Relaxed crystal structures

ZrMo2O8 (C2/c), relaxed in HSE06:
{"group": "C2/c", "cell": {"a": 11.348, "b": 8.033, "c": 7.476, "beta": 122.27}, "sites": [["Zr", "4e", 0, 0.0196, 0.25], ["Mo", "8f", 0.2139, 0.2783, 0.7585], ["O", "8f", 0.0945, 0.1138, 0.5804], ["O", "8f", 0.1251, 0.455, 0.6695], ["O", "8f", 0.149, 0.1988, 0.2853], ["O", "8f", 0.1555, 0.1612, 0.9387]]}

TiW2O8 (C2/c), relaxed in HSE06:
{"group": "C2/c", "cell": {"a": 11.462, "b": 7.364, "c": 7.392, "beta": 123.32}, "sites": [["Ti", "4e", 0, 0.0242, 0.25], ["W", "8f", 0.2267, 0.2743, 0.7602], ["O", "8f", 0.0898, 0.1173, 0.5695], ["O", "8f", 0.1501, 0.4821, 0.6637], ["O", "8f", 0.1368, 0.1965, 0.2878], ["O", "8f", 0.1467, 0.1693, 0.9285]]}

HfW2O8 (C2/c), relaxed in HSE06:
{"group": "C2/c", "cell": {"a": 11.562, "b": 7.81, "c": 7.476, "beta": 122.41}, "sites": [["Hf", "4e", 0, 0.0225, 0.25], ["W", "8f", 0.2208, 0.2761, 0.7608], ["O", "8f", 0.0933, 0.1143, 0.5793], ["O", "8f", 0.1388, 0.4654, 0.6663], ["O", "8f", 0.1445, 0.2037, 0.2872], ["O", "8f", 0.153, 0.1667, 0.9372]]}

ZrW2O8 (C2/c), relaxed in HSE06:
{"group": "C2/c", "cell": {"a": 11.565, "b": 7.84, "c": 7.502, "beta": 122.39}, "sites": [["Zr", "4e", 0, 0.0233, 0.25], ["W", "8f", 0.22, 0.2763, 0.7613], ["O", "8f", 0.0941, 0.1146, 0.5799], ["O", "8f", 0.1373, 0.4644, 0.6675], ["O", "8f", 0.1455, 0.2032, 0.2871], ["O", "8f", 0.1531, 0.1667, 0.9375]]}
